Relaxed point defects in BaNb2O6 (C2221)

Each is one defect in a periodic cell, named by the atoms that it adds and removes. Nearby atoms may have rearranged, and its site needn't be the most stable one. Unless it was free, the lattice is the bulk crystal's, which may come from another functional.

Co in place of one Nb atom (Ba12CoNb23O72, charge +1, atomic moments summing to 2.9 μB), loosely relaxed in r2SCAN:
108
Lattice="0 0 10.3388 0 12.2799 0 -11.7308 6.1399 0" pbc="T T T"
O -2.351 6.148 0.023
O -7.799 4.696 0.335
O -11.718 10.729 0.285
O -3.895 10.857 0.338
Nb -2.086 10.626 0.744
Nb -9.862 16.714 0.718
Nb -5.988 4.43 0.767
Nb -2.057 4.38 0.789
Nb -9.926 10.463 0.77
Nb -5.985 10.522 0.787
O -1.648 2.433 1.057
O -10.015 8.524 1.069
O -2.164 8.676 1.13
O -9.503 14.754 1.109
O -6.108 14.759 1.113
O -3.875 4.133 1.215
O -5.55 8.605 1.151
O -7.81 10.286 1.189
O -11.676 16.542 1.158
Ba -3.911 13.85 2.55
O -1.597 5.143 2.584
O -9.463 5.217 2.561
O -6.124 5.202 2.581
Ba -11.717 7.044 2.597
Ba -3.872 7.034 2.58
Ba -7.81 7.688 2.608
Ba -0.005 7.763 2.578
O -10.078 11.216 2.559
O -5.557 11.331 2.575
O -2.218 11.367 2.583
Ba -7.824 13.154 2.606
O -11.703 16.503 3.947
O -3.876 4.168 3.96
O -5.585 8.642 4.049
O -2.206 8.661 4.035
O -7.816 10.275 3.971
O -9.507 14.818 4.016
O -6.151 14.778 4.017
O -1.666 2.486 4.072
O -10.088 8.598 4.144
Nb -5.675 4.402 4.382
Nb -1.735 4.431 4.426
Nb -9.614 10.496 4.414
Nb -5.653 10.585 4.405
Nb -1.77 10.587 4.393
Nb -9.569 16.752 4.4
O -7.78 4.749 4.822
O -3.868 10.88 4.836
O -11.691 10.848 4.886
O -9.311 12.323 5.118
O -6.386 12.281 5.119
O -2.432 6.146 5.152
O -5.359 6.188 5.156
O -1.415 12.365 5.182
O -10.231 6.172 5.265
O -3.978 13.744 5.437
O -0.028 7.623 5.46
O -7.791 7.613 5.564
Nb -2.225 1.711 5.934
Nb -2 7.89 5.935
Nb -9.927 14.025 5.916
Nb -6.053 14.024 5.935
Nb -5.829 7.898 5.982
Nb -9.606 7.829 6.09
O -2.194 3.647 6.315
O -5.603 3.674 6.286
O -6.092 9.831 6.302
O -1.679 9.832 6.293
O -10.02 15.958 6.282
O -3.891 8.135 6.396
O -9.52 9.811 6.353
O -7.856 14.273 6.37
O -0.042 1.893 6.975
O -1.615 7.136 7.738
O -5.579 13.247 7.715
O -2.432 13.165 7.708
O -10.09 13.274 7.721
Ba -7.832 4.592 7.768
Ba -0.012 4.623 7.787
Ba -3.917 5.259 7.779
O -6.13 7.103 7.756
Ba -3.929 10.725 7.78
Ba -7.833 11.372 7.796
Ba -11.715 17.585 7.78
O -9.353 7.142 7.854
O -0.129 1.916 8.456
O -3.865 8.097 9.132
O -7.823 14.217 9.115
O -5.613 3.671 9.191
O -2.222 3.662 9.193
O -9.49 9.513 9.205
O -6.108 9.772 9.219
O -1.681 9.836 9.199
O -10.016 15.929 9.192
Nb -2.129 1.706 9.524
Nb -2.05 7.923 9.534
Nb -5.993 14.036 9.506
Co -9.649 7.827 9.621
Nb -5.981 7.817 9.64
Nb -9.9 13.95 9.612
O -11.707 13.722 10.012
O -3.916 13.734 9.954
O -7.74 7.532 10.099
O -10.152 6.231 10.199
O -9.325 12.136 10.173
O -5.284 6.102 10.321
O -6.31 12.272 10.321
O -1.412 12.314 10.272

Co in place of one Nb atom (Ba12CoNb23O72, charge +3, atomic moments summing to 2.7 μB), loosely relaxed in r2SCAN:
108
Lattice="0 0 10.3388 0 12.2799 0 -11.7308 6.1399 0" pbc="T T T"
O -6.433 12.25 0.009
O -11.727 10.755 0.288
O -3.911 10.843 0.346
O -7.84 4.685 0.357
Nb -1.79 4.419 0.725
Nb -9.644 10.462 0.71
Nb -9.661 16.815 0.695
Nb -5.748 4.376 0.806
Nb -5.725 10.574 0.763
Nb -1.848 10.583 0.804
O -10.072 8.474 0.885
O -1.743 2.449 1.106
O -5.628 8.619 1.109
O -2.205 8.648 1.124
O -9.55 14.739 1.093
O -6.195 14.742 1.132
O -3.931 4.158 1.172
O -7.848 10.236 1.182
O -0.01 10.379 1.164
O -10.112 11.181 2.525
O -1.658 5.137 2.574
O -9.54 5.23 2.582
O -6.161 5.181 2.59
Ba -3.879 7.014 2.551
Ba -11.715 7.07 2.582
Ba -7.791 7.67 2.572
O -5.613 11.34 2.58
O -2.247 11.379 2.583
Ba -7.85 13.15 2.62
Ba -3.96 13.833 2.592
Ba -11.725 13.9 2.592
O -3.919 4.124 3.964
O -5.57 8.632 4.041
O -2.234 8.663 4.045
O -7.833 10.284 3.97
O -0.024 10.386 3.972
O -9.549 14.824 4.034
O -1.721 2.448 4.09
O -10.039 8.562 4.103
O -6.191 14.756 4.051
Nb -9.66 10.486 4.332
Nb -5.729 4.385 4.361
Nb -1.78 4.415 4.417
Nb -5.712 10.598 4.431
Nb -1.82 10.613 4.406
Nb -9.622 16.768 4.437
O -7.822 4.737 4.827
O -11.727 10.812 4.84
O -3.905 10.898 4.825
O -9.362 12.293 5.135
O -5.356 6.134 5.197
O -2.459 6.112 5.173
O -6.42 12.278 5.157
O -10.271 6.183 5.337
O -1.438 12.354 5.294
O -7.736 7.583 5.472
O -0.057 7.584 5.468
O -4.036 13.708 5.461
Nb -2.311 1.711 5.923
Nb -5.74 7.887 5.929
Nb -1.962 7.882 5.895
Nb -9.917 14.012 5.915
Nb -9.476 7.824 6.044
Nb -6.106 14.036 5.979
O -2.158 3.621 6.339
O -5.644 3.655 6.307
O -9.585 9.772 6.313
O -6.095 9.822 6.296
O -1.709 9.812 6.301
O -10.056 15.949 6.292
O -3.892 8.123 6.418
O -7.91 14.259 6.404
O -11.567 8.081 7.301
O -6.192 7.142 7.745
Ba -7.864 11.337 7.735
O -10.162 13.311 7.729
Ba -7.836 4.634 7.777
Ba -3.907 5.208 7.754
O -1.663 7.136 7.75
Ba -3.908 10.752 7.761
Ba -11.705 10.941 7.754
O -5.62 13.264 7.757
O -2.346 13.282 7.767
Ba -11.72 17.482 7.77
O -9.24 7.176 7.858
O -11.529 8.067 8.645
O -3.923 8.102 9.122
O -7.911 14.241 9.105
O -5.647 3.638 9.213
O -2.179 3.607 9.177
O -9.468 9.6 9.158
O -6.127 9.815 9.198
O -1.72 9.788 9.198
O -10.069 15.919 9.188
Nb -5.766 7.901 9.508
Nb -2.3 1.691 9.628
Co -9.502 7.824 9.601
Nb -1.934 7.874 9.564
Nb -9.904 14.019 9.618
Nb -6.103 14.009 9.555
O -0.049 7.538 10.026
O -7.899 7.599 10.041
O -9.362 12.15 10.132
O -4.041 13.679 10.068
O -10.168 6.17 10.154
O -1.45 12.321 10.231
O -2.466 6.117 10.329
O -5.488 6.156 10.326

Co in place of one Nb atom (Ba12CoNb23O72, atomic moments summing to 3.7 μB), loosely relaxed in r2SCAN:
108
Lattice="0 0 10.3388 0 12.2799 0 -11.7308 6.1399 0" pbc="T T T"
O -7.815 4.631 0.32
O -0.009 4.592 0.316
O -3.917 10.787 0.336
Nb -6.001 4.424 0.744
Nb -2.098 10.571 0.75
Nb -9.895 16.693 0.709
Nb -2.055 4.376 0.804
Nb -9.934 10.465 0.823
Nb -5.994 10.504 0.816
O -1.702 2.419 1.13
O -5.669 8.563 1.123
O -2.203 8.619 1.13
O -9.531 14.711 1.102
O -6.13 14.733 1.132
O -3.894 4.138 1.188
O -10.025 8.601 1.229
O -7.823 10.321 1.219
O -11.714 16.475 1.168
O -9.469 5.169 2.536
O -6.152 5.183 2.569
O -1.64 5.186 2.564
Ba -11.711 7.024 2.614
Ba -3.915 7.034 2.592
Ba -7.846 7.684 2.637
O -10.083 11.327 2.57
O -5.562 11.338 2.565
O -2.259 11.345 2.569
Ba -7.829 13.165 2.648
Ba -11.725 13.878 2.614
Ba -3.907 13.851 2.639
O -3.904 4.189 3.949
O -0.011 10.35 3.939
O -10.054 8.649 4.048
O -2.227 8.643 4.03
O -5.596 8.663 4.035
O -7.82 10.349 3.958
O -9.52 14.805 4.023
O -6.113 14.761 4.041
O -1.683 2.52 4.064
Nb -5.724 4.399 4.367
Nb -1.79 4.483 4.437
Nb -9.641 10.515 4.403
Nb -5.71 10.608 4.429
Nb -1.824 10.556 4.369
Nb -9.606 16.753 4.386
O -7.799 4.732 4.803
O -11.72 10.882 4.837
O -3.903 10.884 4.821
O -10.262 6.202 5.099
O -5.393 6.178 5.136
O -2.471 6.189 5.127
O -9.325 12.33 5.145
O -6.364 12.328 5.145
O -1.491 12.329 5.162
O -7.798 7.641 5.503
O -0.006 7.65 5.494
O -3.894 13.782 5.553
Nb -1.807 7.873 5.924
Nb -5.716 14.006 5.95
Nb -1.817 1.79 5.982
Nb -9.607 7.826 6.011
Nb -5.742 7.912 5.963
Nb -9.648 14.069 5.98
O -5.611 3.686 6.298
O -2.191 3.728 6.313
O -9.511 9.818 6.325
O -1.709 9.828 6.292
O -6.116 9.855 6.297
O -10.025 16.006 6.276
O -3.922 8.144 6.395
O -7.821 14.287 6.392
O 0.001 2.002 6.461
O -9.468 7.007 7.717
O -6.178 7.086 7.734
O -1.666 7.103 7.746
O -10.114 13.273 7.722
Ba -7.832 4.598 7.753
Ba -3.914 5.26 7.785
Ba -11.703 10.717 7.8
Ba -3.921 10.71 7.765
Ba -7.831 11.388 7.783
O -5.573 13.231 7.763
O -2.233 13.249 7.77
Ba -11.715 17.562 7.777
O -3.936 8.082 9.148
O -7.851 14.215 9.132
O -5.598 3.639 9.2
O -2.167 3.585 9.192
O -11.519 8.04 9.186
O -9.496 9.552 9.241
O -6.146 9.758 9.202
O -1.712 9.796 9.192
O -10.05 15.905 9.188
Nb -2.123 7.89 9.531
Nb -2.193 1.66 9.624
Co -9.854 7.848 9.572
Nb -6.126 7.822 9.577
Nb -9.965 13.911 9.623
Nb -6.056 14.018 9.557
O -0.034 7.548 10.021
O -7.932 7.58 9.95
O -3.949 13.673 10.047
O -9.342 12.123 10.143
O -5.404 6.118 10.301
O -2.415 6.089 10.292
O -10.135 6.191 10.267
O -6.335 12.225 10.285
O -1.427 12.254 10.289
